Relaxed surfaces of Y5Ir19P12 (P-62m)

Miller indices refer to the conventional cell with roughly a = 12.6 Å, c = 4.0 Å. A slab's termination, or an adsorbate's site, needn't be the most stable one. Unless it was free, the lattice is the bulk crystal's, which may come from another functional.

A (21-31) slab (76 Ir, 48 P and 20 Y atoms), relaxed in r2SCAN with the first 59 atoms held:
144
Lattice="13.231 0 0 -3.6445 14.455 0 0 0 27.7972" pbc="T T F"
P 3.82 2.022 11.658
P 9.04 9.02 11.68
Ir 7.071 13.15 11.673
Y -1.268 13.894 11.745
Ir -0.805 3.983 11.883
Ir 0.133 6.636 11.946
Ir -2.739 11.182 11.954
Ir 0.713 9.371 12.086
Ir 1.322 12.101 12.22
Ir 1.602 2.387 12.264
Ir 5.217 0.44 12.447
Ir 6.368 3.002 12.5
Ir 3.648 4.305 12.502
P 8.095 5.276 12.563
Ir 4.754 9.901 12.698
Y 3.058 7.378 12.837
Ir 9.67 1.007 12.855
P 1.422 4.923 12.892
Ir 5.883 5.943 12.905
Y 4.247 12.876 13.083
P 2.605 10.342 13.209
P 11.029 2.975 13.335
Ir 8.103 7.604 13.294
Ir 9.291 13.296 13.372
P 7.443 1.304 13.523
P -0.625 8.233 13.627
Y 7.55 10.686 13.606
Y 10.775 5.907 13.652
P 5.828 8.205 13.719
P 0.886 0.927 13.824
Ir 8.812 3.522 13.783
Ir 10.492 8.979 13.86
Ir -0.851 11.053 14.03
P 0.563 13.535 14.043
P 7.016 13.63 14.028
Ir 0.346 3.668 14.425
Ir 11.904 1.17 14.534
P 5.008 4.498 14.519
P 10.228 11.495 14.541
Y 3.565 1.914 14.606
Ir 0.384 6.458 14.744
Ir 1.322 9.111 14.807
Ir -1.55 13.658 14.815
Ir 1.902 11.847 14.947
Ir 6.155 0.121 15.081
Ir 2.791 4.862 15.125
Ir 6.405 2.915 15.308
Ir 7.556 5.477 15.361
Ir 4.837 6.78 15.363
P 9.284 7.751 15.424
Ir 5.942 12.376 15.559
Ir 10.858 3.482 15.716
Y 4.247 9.853 15.698
P 2.61 7.399 15.753
Ir 7.071 8.418 15.766
Y 9.08 0.896 15.943
P 3.794 12.817 16.07
P -1.013 5.45 16.196
Ir 9.291 10.079 16.155
Ir 6.955 8.182 7.944
P 10.243 3.368 7.968
P 8.058 10.211 8.168
P 4.772 8.603 8.329
Ir 8.067 3.866 8.394
P -1.798 8.529 8.361
Ir 10.095 5.762 8.649
P 7.818 6.196 8.616
Y -2.503 11.387 8.813
P -0.92 14.111 8.761
Ir 5.841 10.504 8.968
Ir 11.137 1.674 9.204
Ir -0.947 4.125 9.156
Ir 9.356 8.584 9.238
P 6.696 2.279 9.267
Ir -0.577 6.872 9.306
Ir -0.081 9.62 9.465
Ir -3.06 14.35 9.545
Ir 0.349 12.474 9.634
Ir 5.056 0.61 9.727
Ir 2.524 1.798 9.741
Ir 3.52 7.381 9.817
P 0.178 2.244 9.86
Y 1.838 4.77 9.908
Y 2.94 10.311 10.026
Ir 4.707 12.86 10.128
P 9.659 0.349 10.225
Ir 4.862 3.354 10.177
P 1.337 7.841 10.226
P 2.483 13.165 10.404
Ir 6.926 5.17 10.501
Ir 8.156 10.793 10.516
P 11.394 5.66 10.694
Y 6.366 8.113 10.708
Y 9.448 3.317 10.792
P 4.643 5.636 10.754
P 9.243 12.824 10.863
Ir 7.572 0.942 10.997
Ir 9.307 6.495 11.107
P -0.643 11.044 11.11
P 5.847 11.16 11.14
Ir -1.999 8.488 11.304
Ir 12.406 1.172 11.671
Ir 0.853 1.231 16.251
P 8.67 3.892 16.475
Y -1.262 8.419 16.547
P 0.601 10.787 16.541
Y 8.769 13.187 16.49
Ir 10.006 5.978 16.585
P 7.016 10.689 16.611
Ir -1.531 11.458 16.728
Ir 0.495 13.489 16.764
P 11.866 1.727 16.956
P 5.5 1.663 17.062
P 2.251 3.745 17.148
Ir 0 3.66 17.208
Ir 1.583 6.086 17.308
Ir 3.283 1.734 17.476
Y 4.983 4.569 17.499
Ir 1.522 8.935 17.491
P -1.54 14.114 17.512
Ir 2.611 11.559 17.661
Ir 3.181 14.333 17.746
P 6.267 7.173 17.793
Ir 3.943 7.619 17.804
Ir 7.484 2.612 17.88
Ir 8.683 8.15 18.017
Ir 7.776 5.502 18.104
Ir 6.025 9.428 18.239
Ir -1.095 6.018 18.434
P 10.532 10.384 18.444
Y 5.517 12.457 18.543
Ir 10.861 0.576 18.63
Ir 8.279 10.979 18.555
Y 10.354 3.594 18.754
P 3.831 9.92 18.762
Ir -2.781 12.734 18.803
P 8.613 0.914 18.877
P 9.889 6.487 19.045
Y 0.412 1.262 19.129
P 0.321 7.738 19.206
Ir -1.92 8.463 19.255
Y 0.155 10.672 19.358
P 8.304 13.17 19.412
Ir 2.22 8.786 19.95

A (11-21) slab (76 Ir, 48 P and 20 Y atoms), relaxed in r2SCAN with the first 56 atoms held:
144
Lattice="13.231 0 0 -4.8329 12.3167 0 0 0 28.8134" pbc="T T F"
Ir 5.726 4.889 11.936
Ir 2.46 7.116 11.936
Ir 8.814 2.554 12.054
Ir -0.842 9.138 12.054
Ir 10.987 0.485 12.359
Ir -3.561 10.406 12.359
P 10.229 4.965 12.644
P 0.886 11.336 12.644
P 6.663 2.865 12.654
P 3.451 5.061 12.651
P 0.234 7.249 12.654
P 6.907 6.813 12.86
P 3.82 8.918 12.86
P 7.443 10.916 12.882
Ir 11.567 3.113 13.131
Ir -1.327 11.905 13.131
Y 0.682 1 13.398
Ir 8.116 4.905 13.423
Ir 1.602 9.347 13.423
Ir 4.694 6.884 13.606
Ir 2.377 3.486 13.849
Y 9.586 7.591 13.849
Y 3.565 11.697 13.849
Ir 5.726 1.113 13.896
Ir -1.055 5.737 13.896
Ir 6.368 9.339 14.081
P 3.451 1.6 14.448
P 10.229 1.648 14.365
P 0.229 3.797 14.448
P -2.202 10.124 14.365
Ir 8.116 2.32 14.765
Ir -0.805 8.402 14.765
Y 5.173 4.039 14.914
Y 1.87 6.291 14.914
Ir 8.812 10.338 15.039
Ir 6.405 11.979 15.039
Ir 6.914 6.632 15.293
Ir 3.648 8.859 15.293
Ir 10.003 4.297 15.412
Ir 0.346 10.881 15.412
Ir 12.176 2.228 15.717
Ir -2.373 12.149 15.717
P 6.907 0.762 16.001
P 7.852 4.608 16.012
P -1.814 6.708 16.001
P 4.639 6.804 16.009
P 1.422 8.992 16.012
P 0.234 0.343 16.239
P 8.095 8.556 16.218
P 5.008 10.661 16.218
Ir 4.694 1.331 16.489
Ir -0.475 4.856 16.489
Y 1.87 2.743 16.756
Ir 9.304 6.648 16.78
Ir 2.791 11.089 16.78
Ir 5.883 8.627 16.964
P 8.541 6.637 7.658
P 3.059 10.375 7.658
Y 2.855 0.148 8.291
Y -0.905 2.712 8.291
Ir 9.911 4.918 8.253
Ir 0.958 11.022 8.253
Ir 6.476 6.758 8.539
Ir 3.925 8.497 8.539
P 8.774 2.934 8.742
P -0.474 9.24 8.742
Ir 4.379 2.886 8.78
Ir 1.087 5.131 8.78
Ir 7.745 0.721 8.869
Ir -2.158 7.474 8.869
P 5.492 0.911 9.012
P 2.131 3.126 8.951
P -1.158 5.445 9.012
Ir 8.47 8.544 9.042
Ir 4.86 11.006 9.042
P 5.656 4.796 9.175
P 2.399 7.017 9.175
P 6.121 8.977 9.325
Ir 10.164 1.517 9.889
Ir -2.3 10.016 9.889
Y 7.75 11.366 9.97
Ir 6.853 3.089 10.114
Ir 0.372 7.508 10.114
Ir 1.039 1.524 10.158
Ir 3.597 5.275 10.173
Y 8.323 5.691 10.462
Y 2.257 9.826 10.462
Ir 11.067 4.013 10.584
Ir -0.307 11.768 10.584
Ir 5.162 7.571 10.912
P 9.761 8.347 10.912
P 4.205 12.136 10.912
P 12.213 1.977 11.033
P -2.621 12.092 11.033
Y 3.881 2.279 11.442
Y 0.704 4.446 11.442
Ir 6.951 0.543 11.486
Ir -2.034 6.669 11.486
Ir 7.615 8.63 11.729
Ir 5.253 10.241 11.729
Ir 6.93 2.846 17.223
Ir 3.565 5.229 17.228
Ir 0.118 7.491 17.223
Y 9.614 1.095 17.308
Y -2.493 9.349 17.308
Ir 7.527 11.039 17.419
P 11.478 3.392 17.736
P -1.035 11.924 17.736
P 4.665 3.337 17.839
P 1.402 5.562 17.839
Ir 9.349 4.065 18.093
Ir 0.369 10.187 18.093
Ir 12.396 1.398 18.333
Y 6.405 5.835 18.337
Y 3.093 8.093 18.337
Ir -3.226 12.05 18.333
Ir 8.094 8.291 18.609
Ir 4.762 10.563 18.609
Ir 6.328 0.385 18.676
Ir -1.953 6.031 18.676
Ir 3.602 1.625 19.081
Ir 0.197 3.946 19.081
P 5.887 8.635 19.449
P 8.135 2.645 19.495
P -0.509 8.539 19.495
P 9.273 6.538 19.665
P 2.699 11.02 19.665
Ir 5.867 3.125 19.791
Ir 0.765 6.603 19.791
P 1.489 2.183 19.863
Ir 8.943 0.602 19.974
Ir -2.706 8.545 19.974
Ir 7.162 10.504 20.026
P 11.224 0.336 20.149
Y 3.135 4.598 20.123
P -3.787 10.571 20.149
Ir 8.049 4.767 20.421
Ir 1.498 9.234 20.421
Y 10.887 3.246 20.451
Y -0.955 11.32 20.451
Ir 0.274 0.402 20.558
Ir 4.766 6.99 20.619
P 5.884 5.035 21.109
P 2.538 7.316 21.109

A (21-30) slab (57 Ir, 36 P and 15 Y atoms), relaxed in r2SCAN with the first 40 atoms held:
108
Lattice="3.9653 0 0 0 33.3968 0 0 0 27.5687" pbc="T T F"
Ir 1.983 21.124 11.526
Ir 0 13.203 11.655
Y 1.983 4.13 11.782
P 0 31.537 11.822
Y 0 9.542 11.915
P 1.983 15.2 12.147
Ir 0 26.607 12.206
Y 1.983 0.205 12.537
Ir 0 6.431 12.603
P 1.983 27.982 12.568
Ir 1.983 17.436 12.793
P 1.983 11.53 12.853
Ir 1.983 30.21 12.904
Ir 0 19.414 13.007
Ir 0 22.429 13.01
P 1.983 7.736 13.169
Ir 0 2.385 13.293
Ir 0 15.574 13.519
P 0 24.704 13.573
Ir 1.983 13.63 13.877
P 1.983 21.287 13.856
P 0 4.513 14.03
Ir 1.983 26.304 14.181
Ir 0 31.769 14.154
Ir 1.983 9.694 14.283
Ir 0 11.692 14.266
Ir 1.983 5.799 14.475
P 0 17.709 14.483
Ir 1.983 23.444 14.731
Y 0 28.626 14.67
P 0 0.683 14.767
Ir 1.983 19.343 14.995
Ir 0 7.937 15.216
P 0 13.887 15.213
P 1.983 30.768 15.163
Y 1.983 2.822 15.559
Ir 1.983 33.052 15.657
Ir 0 25.13 15.787
Y 1.983 16.058 15.914
P 0 10.067 15.954
P 1.983 28.653 7.691
Y 1.983 25.549 7.847
P 0 19.25 7.866
P 1.983 3.455 8.122
Ir 0 14.76 8.299
P 1.983 16.007 8.29
Y 0 30.771 8.273
Y 1.983 21.543 8.393
Ir 0 27.95 8.584
Ir 1.983 18.371 8.747
P 1.983 32.888 8.748
Ir 1.983 5.562 9.102
Ir 0 7.714 9.126
Ir 0 23.851 9.084
Ir 0 10.416 9.165
P 1.983 9.201 9.26
Ir 0 3.63 9.353
P 0 12.716 9.437
Ir 1.983 1.701 9.734
P 0 26.003 9.924
Ir 1.983 14.335 10.087
Ir 0 33.181 10.098
Ir 0 19.769 10.191
P 0 5.799 10.299
Ir 1.983 27.287 10.372
Ir 1.983 31.273 10.448
Y 0 16.607 10.451
Ir 1.983 11.6 10.627
P 0 22.132 10.604
P 0 1.968 11.014
Ir 1.983 7.536 10.961
P 1.983 18.784 11.007
Ir 0 29.35 11.024
Y 1.983 24.314 11.393
Y 0 21.504 16.077
Ir 0 5.068 16.31
P 1.983 27.097 16.329
Ir 0 18.211 16.609
P 1.983 6.581 16.671
Y 1.983 12.105 16.714
Ir 0 31.275 16.827
Ir 1.983 29.306 16.851
Ir 1.983 8.78 16.974
P 1.983 23.626 17.03
Ir 0 0.795 17.193
P 1.983 19.721 17.396
Ir 0 14.27 17.503
Ir 0 27.609 17.703
P 0 3.181 17.762
Ir 1.983 25.684 18.093
Ir 0 23.738 18.248
P 1.983 33.327 18.168
Ir 1.983 5.056 18.269
Ir 0 10.169 18.283
Ir 1.983 21.787 18.311
P 0 16.524 18.363
Ir 1.983 17.672 18.427
Ir 1.983 2.273 18.501
Ir 0 19.927 18.576
P 0 29.817 18.623
Ir 1.983 31.118 18.784
Y 0 7.061 18.92
P 0 12.532 19.072
P 1.983 9.275 19.288
P 0 25.834 19.309
Y 1.983 14.717 19.446
Ir 1.983 11.645 19.558
Ir 0 4.146 19.718

A (10-10) slab (19 Ir, 12 P and 5 Y atoms), relaxed in r2SCAN with the first 12 atoms held:
36
Lattice="3.9653 0 0 0 12.6228 0 0 0 24.7752" pbc="T T F"
Ir 1.983 10.817 10.778
P 1.983 8.497 11.059
Y 0 6.311 11.294
P 0 2.246 11.541
Ir 1.983 3.958 11.592
Ir 0 12.536 11.754
Ir 0 9.685 12.738
P 1.983 11.733 12.927
Ir 1.983 1.435 13.048
Ir 1.983 7.746 13.183
P 1.983 5.422 13.304
Ir 0 3.374 13.494
P 0 2.352 7.465
Y 1.983 10.324 7.697
Ir 0 12.598 7.719
Ir 1.983 3.558 7.788
P 0 8.016 7.754
Ir 0 5.692 8.33
Ir 1.983 7.467 8.987
P 1.983 5.101 9.43
Y 1.983 1.168 9.533
P 0 11.481 9.602
Ir 0 3.38 9.677
Ir 0 9.13 9.927
Ir 0 6.252 14.521
Ir 1.983 10.182 14.577
P 0 8.573 14.701
Y 0 12.517 14.987
P 1.983 2.168 15.224
Ir 1.983 4.562 15.445
Ir 0 2.761 16.267
Ir 0 9.914 16.512
Y 1.983 7.572 16.58
P 0 5.13 16.663
P 1.983 11.005 16.878
Ir 1.983 0.739 16.954

A (21-30) slab (57 Ir, 36 P and 15 Y atoms), relaxed in r2SCAN with the first 40 atoms held:
108
Lattice="3.9653 0 0 0 33.3968 0 0 0 27.6019" pbc="T T F"
Ir 0 13.203 11.522
Y 1.983 4.13 11.648
P 0 31.537 11.688
Y 0 9.542 11.782
P 1.983 15.2 12.013
Ir 0 26.607 12.072
Y 1.983 0.205 12.404
P 1.983 27.982 12.434
Ir 0 6.431 12.469
P 1.983 11.53 12.719
Ir 1.983 17.436 12.66
Ir 1.983 30.21 12.77
Ir 0 19.414 12.873
Ir 0 22.429 12.876
P 1.983 7.736 13.035
Ir 0 2.385 13.159
Ir 0 15.574 13.385
P 0 24.704 13.439
Ir 1.983 13.63 13.744
P 1.983 21.287 13.723
P 0 4.513 13.896
Ir 1.983 26.304 14.047
Ir 0 31.769 14.02
Ir 1.983 9.694 14.149
Ir 0 11.692 14.132
Ir 1.983 5.799 14.341
P 0 17.709 14.349
Y 0 28.626 14.536
P 0 0.683 14.633
Ir 1.983 23.444 14.598
Ir 1.983 19.343 14.862
P 1.983 30.768 15.03
Ir 0 7.937 15.082
P 0 13.887 15.08
Y 1.983 2.822 15.425
Ir 1.983 33.052 15.524
Ir 0 25.13 15.653
P 0 10.067 15.82
Y 1.983 16.058 15.78
Y 0 21.469 15.914
Y 0 31.093 7.796
P 1.983 3.425 7.993
Ir 0 14.73 8.156
P 1.983 15.905 8.216
P 1.983 29.258 8.251
Y 1.983 21.707 8.448
Ir 0 28.206 8.631
P 1.983 32.92 8.616
Ir 1.983 18.161 8.748
Ir 1.983 5.534 8.971
Ir 0 7.705 8.996
Ir 0 10.397 9.026
P 1.983 9.171 9.099
Ir 0 23.769 9.105
Ir 0 3.592 9.229
P 0 12.695 9.303
Ir 1.983 1.663 9.623
P 0 26.09 9.608
Ir 1.983 14.305 9.971
Ir 0 19.77 10
Ir 0 33.101 9.99
Ir 1.983 31.063 10.075
P 0 5.785 10.162
Y 0 16.631 10.336
Ir 1.983 27.227 10.278
Ir 1.983 11.581 10.493
P 0 22.089 10.519
Ir 1.983 7.522 10.828
P 0 1.937 10.897
P 1.983 18.826 10.881
Ir 0 29.34 11.055
Y 1.983 24.371 11.207
Ir 1.983 21.143 11.393
P 1.983 27.134 16.149
Ir 0 5.092 16.177
P 1.983 6.597 16.533
Ir 0 18.182 16.47
Y 1.983 12.109 16.58
Ir 1.983 29.318 16.727
Ir 0 31.288 16.691
Ir 1.983 8.795 16.838
P 1.983 23.552 16.883
Ir 0 0.82 17.04
P 1.983 19.725 17.279
Ir 0 14.282 17.368
Ir 0 27.421 17.39
P 0 3.206 17.616
Ir 1.983 25.632 17.948
P 1.983 0 18.028
Ir 1.983 5.092 18.144
Ir 0 10.181 18.149
P 0 16.536 18.229
Ir 0 23.737 18.2
Ir 1.983 17.704 18.321
Ir 1.983 2.311 18.363
Ir 1.983 21.801 18.386
Ir 0 19.894 18.521
Ir 1.983 31.182 18.631
Y 0 7.082 18.792
P 0 12.547 18.943
P 1.983 9.293 19.156
P 0 25.943 19.229
Y 1.983 14.743 19.306
Ir 1.983 11.661 19.422
P 0 30.52 19.409
Y 1.983 28.343 19.498
Ir 0 4.162 19.578
P 0 21.911 19.679

A (21-31) slab (76 Ir, 48 P and 20 Y atoms), relaxed in r2SCAN with the first 57 atoms held:
144
Lattice="13.231 0 0 -3.6445 14.455 0 0 0 27.0392" pbc="T T F"
Ir 5.179 0.526 11.353
Ir 2.46 1.83 11.355
P 6.907 2.801 11.416
Ir 3.565 7.426 11.551
P 0.234 2.448 11.745
Y 1.87 4.903 11.69
Ir 4.837 12.987 11.707
Ir 4.694 3.468 11.758
Y 3.058 10.401 11.935
Ir 6.914 5.129 12.147
P 1.417 7.867 12.061
P 9.841 0.5 12.188
Ir 8.103 10.821 12.225
P 2.61 13.284 12.375
Y 9.586 3.432 12.505
P 11.417 5.758 12.48
Y 6.361 8.211 12.458
Ir 7.623 1.047 12.636
P 4.639 5.73 12.572
Ir 9.304 6.504 12.712
P 9.284 12.907 12.677
Ir -2.04 8.578 12.883
P -0.625 11.06 12.896
P 5.828 11.155 12.881
Ir 12.389 1.193 13.278
P 3.82 2.022 13.372
P 9.04 9.02 13.394
Ir 7.071 13.15 13.386
Y -1.268 13.894 13.458
Ir -0.805 3.983 13.596
Ir 0.133 6.636 13.659
Ir -2.739 11.182 13.667
Ir 0.713 9.371 13.8
Ir 1.322 12.101 13.934
Ir 1.602 2.387 13.978
Ir 5.217 0.44 14.16
Ir 6.368 3.002 14.214
Ir 3.648 4.305 14.216
P 8.095 5.276 14.277
Ir 4.754 9.901 14.412
Ir 9.67 1.007 14.568
P 1.422 4.923 14.606
Ir 5.883 5.943 14.619
Y 3.058 7.378 14.551
Y 4.247 12.876 14.796
P 2.605 10.342 14.922
P 11.029 2.975 15.049
Ir 8.103 7.604 15.008
Ir 9.291 13.296 15.086
P 7.443 1.304 15.236
P -0.625 8.233 15.341
Y 7.55 10.686 15.319
Y 10.775 5.907 15.366
P 5.828 8.205 15.433
P 0.886 0.927 15.538
Ir 8.812 3.522 15.497
Ir 10.492 8.979 15.573
P -1.98 11.717 7.606
Ir 11.091 1.617 8.084
Y 9.386 7.863 8.065
Ir 6.392 13.563 8.149
Ir 11.452 4.46 8.219
Ir -1.126 7.246 8.353
Ir 9.083 11.832 8.376
Ir -0.817 9.971 8.485
Ir -2.41 13.92 8.548
P 5.613 0.342 8.707
Y 0.539 2.364 8.748
Ir 0 12.62 8.698
P 8.574 14.142 8.674
Ir 2.248 4.881 8.847
Ir 3.47 0.996 8.967
P 0.08 5.408 9.043
Y 1.78 7.845 9.102
Ir 3.468 10.441 9.13
P 4.82 12.355 9.15
P 1.241 10.783 9.335
Ir 5.797 2.538 9.431
P 10.205 3.152 9.501
P 8.093 10.212 9.545
Y 8.403 0.857 9.572
P 3.557 3.218 9.602
Y 5.131 5.617 9.577
Ir 6.86 8.218 9.604
Ir 2.698 12.982 9.84
Ir 8.169 4.01 9.912
P 4.607 8.616 9.853
P -1.799 8.602 10.002
Ir 10.095 6.046 10.147
P 7.851 6.306 10.288
Ir 6.009 10.786 10.417
Ir 7.618 13.144 10.529
P -1.035 14.016 10.463
Y -2.485 11.437 10.573
Ir 11.284 1.511 10.797
Ir -1.01 4.174 10.848
Ir 9.327 8.709 10.828
Ir -0.502 6.91 11.007
Ir 0.118 9.63 11.108
Ir -3.233 14.419 11.16
Ir 0.359 12.426 11.366
Ir -0.736 11.034 15.694
P 0.625 13.623 15.794
P 7.026 13.647 15.822
Ir 0.324 3.649 16.113
Ir 11.918 1.18 16.157
P -2.903 11.548 16.292
Y 3.549 2.054 16.362
Ir 0.327 6.463 16.384
Ir -1.564 13.675 16.36
P 5.106 4.644 16.53
Ir 1.337 9.145 16.548
Ir 2.828 4.898 16.737
Ir 1.905 11.896 16.709
Ir 6.337 0.146 16.827
Ir 7.438 5.615 16.877
Ir 4.75 6.94 17.028
Ir 6.48 2.893 17.134
P 9.291 7.848 17.261
Ir 10.809 3.387 17.382
Ir 7.063 8.477 17.384
Y 4.312 9.961 17.372
Ir 6.023 12.461 17.425
Y 9.114 1.005 17.673
P 2.642 7.591 17.716
P 3.843 12.846 17.714
Ir 9.269 10.181 17.768
Ir 0.83 1.2 17.854
P 8.626 3.971 17.908
P 0.309 10.845 17.995
Ir 10.095 5.943 18.101
Ir 0.391 13.886 18.148
Y -1.266 8.54 18.189
P 7.092 10.629 18.276
Ir -1.702 11.854 18.314
Y 8.787 13.225 18.291
P -0.855 5.746 18.364
P 5.273 1.563 18.614
P 11.903 1.709 18.602
Ir -0.016 3.668 18.743
P 2.273 3.879 18.802
Ir 1.404 6.013 18.769
Ir 3.103 1.806 19.156
P -1.686 14.087 19.164

A (31-40) slab (76 Ir, 48 P and 20 Y atoms), relaxed in r2SCAN with the first 54 atoms held:
144
Lattice="3.9653 0 0 0 45.5121 0 0 0 27.3059" pbc="T T F"
P 0 34.505 11.426
Y 1.983 13.854 11.51
Ir 0 5.703 11.552
P 0 43.951 11.764
P 1.983 21.32 11.905
Ir 1.983 36.154 11.886
P 1.983 31.128 12.018
P 0 7.892 12.094
Ir 0 16.22 12.118
Ir 0 25.408 12.201
Y 0 38.51 12.162
Y 1.983 0.64 12.358
P 1.983 40.688 12.459
Y 1.983 10.013 12.619
P 1.983 17.57 12.564
Ir 1.983 23.505 12.734
Ir 1.983 33.355 12.694
Ir 1.983 43.007 12.744
Ir 0 3.017 12.924
P 0 27.622 12.967
P 1.983 4.419 13.159
Ir 0 12.253 13.173
Ir 1.983 6.669 13.292
Ir 0 21.61 13.297
Ir 1.983 29.295 13.329
Ir 1.983 19.622 13.496
Ir 0 35.13 13.592
P 0 14.439 13.714
P 1.983 37.164 13.9
Ir 1.983 15.76 14.041
P 0 23.882 14.042
Ir 0 44.442 14.104
Y 0 31.508 14.184
Ir 1.983 39.449 14.341
Ir 0 8.335 14.395
Ir 0 41.438 14.375
P 0 1.246 14.458
Y 1.983 26.107 14.542
Ir 0 17.956 14.584
P 0 10.692 14.795
Ir 1.983 2.895 14.918
P 1.983 33.574 14.937
P 0 20.145 15.126
P 1.983 43.381 15.05
Y 0 5.251 15.194
Ir 0 28.473 15.15
Ir 0 37.661 15.232
Y 1.983 12.893 15.39
P 1.983 7.43 15.491
P 1.983 29.824 15.596
Ir 1.983 0.096 15.726
Y 1.983 22.266 15.651
Ir 1.983 9.749 15.776
Ir 1.983 35.758 15.766
P 0 35.683 7.509
P 1.983 12.916 7.932
P 0 44.977 7.894
Ir 1.983 36.683 8.115
Ir 0 20.166 8.159
Y 1.983 1.464 8.442
P 1.983 4.643 8.391
P 0 22.593 8.383
P 1.983 18.81 8.52
Ir 0 17.41 8.557
Y 0 6.787 8.69
Ir 1.983 15.106 8.708
P 0 31.507 8.721
Ir 0 29.154 8.767
P 1.983 8.975 8.901
P 1.983 28.035 8.924
Y 0 25.949 8.981
Ir 0 3.917 9.147
Ir 0 13.197 9.13
Ir 1.983 23.602 9.08
Y 1.983 33.835 9.118
Ir 0 38.59 9.128
P 0 40.976 9.14
Y 1.983 43.256 9.198
Ir 1.983 11.291 9.686
Ir 1.983 20.992 9.699
P 0 15.498 9.838
Ir 1.983 30.819 9.781
Ir 0 36.009 9.874
P 1.983 37.774 10.082
Ir 0 0.01 10.194
Ir 0 9.402 10.216
Ir 1.983 40.166 10.196
Ir 1.983 17.216 10.396
P 0 2.199 10.721
Ir 0 22.629 10.749
Ir 1.983 7.547 10.768
P 0 11.658 10.929
P 1.983 24.972 10.86
Ir 1.983 3.58 11.031
Y 0 19.297 11.039
Ir 0 32.226 11.082
Ir 1.983 27.247 11.231
Ir 0 29.241 11.401
Ir 0 41.61 11.46
Ir 0 15.207 15.931
P 0 39.852 16.009
P 1.983 16.768 16.146
Ir 1.983 18.995 16.248
Ir 0 33.898 16.197
Ir 0 24.534 16.267
Ir 1.983 41.462 16.27
Ir 1.983 31.916 16.451
Ir 0 1.914 16.622
P 0 26.751 16.782
P 1.983 3.907 16.974
Ir 1.983 28.006 17.011
P 0 36.051 17.016
Ir 0 8.114 17.122
Ir 0 11.03 17.209
Ir 0 30.171 17.214
Y 0 43.598 17.243
Ir 1.983 6.158 17.328
Ir 0 20.514 17.429
P 0 13.476 17.558
Ir 1.983 15.403 17.882
Y 1.983 38.342 17.888
P 1.983 0.148 18.014
P 0 23.007 17.994
Ir 0 4.371 18.091
Ir 0 40.709 18.087
P 1.983 10.259 18.244
Y 0 17.482 18.319
Ir 1.983 12.632 18.361
Ir 1.983 2.339 18.544
P 1.983 19.763 18.507
Ir 1.983 22.152 18.529
Y 1.983 25.395 18.555
Y 1.983 34.09 18.613
P 1.983 41.653 18.707
P 0 6.669 18.909
Ir 0 27.78 18.874
Ir 1.983 30.879 18.985
Ir 0 0.345 19.057
Ir 1.983 8.14 19.066
Ir 0 36.489 19.094
P 0 31.849 19.323
Ir 0 14.652 19.397
Ir 1.983 43.86 19.394
P 1.983 28.617 19.614
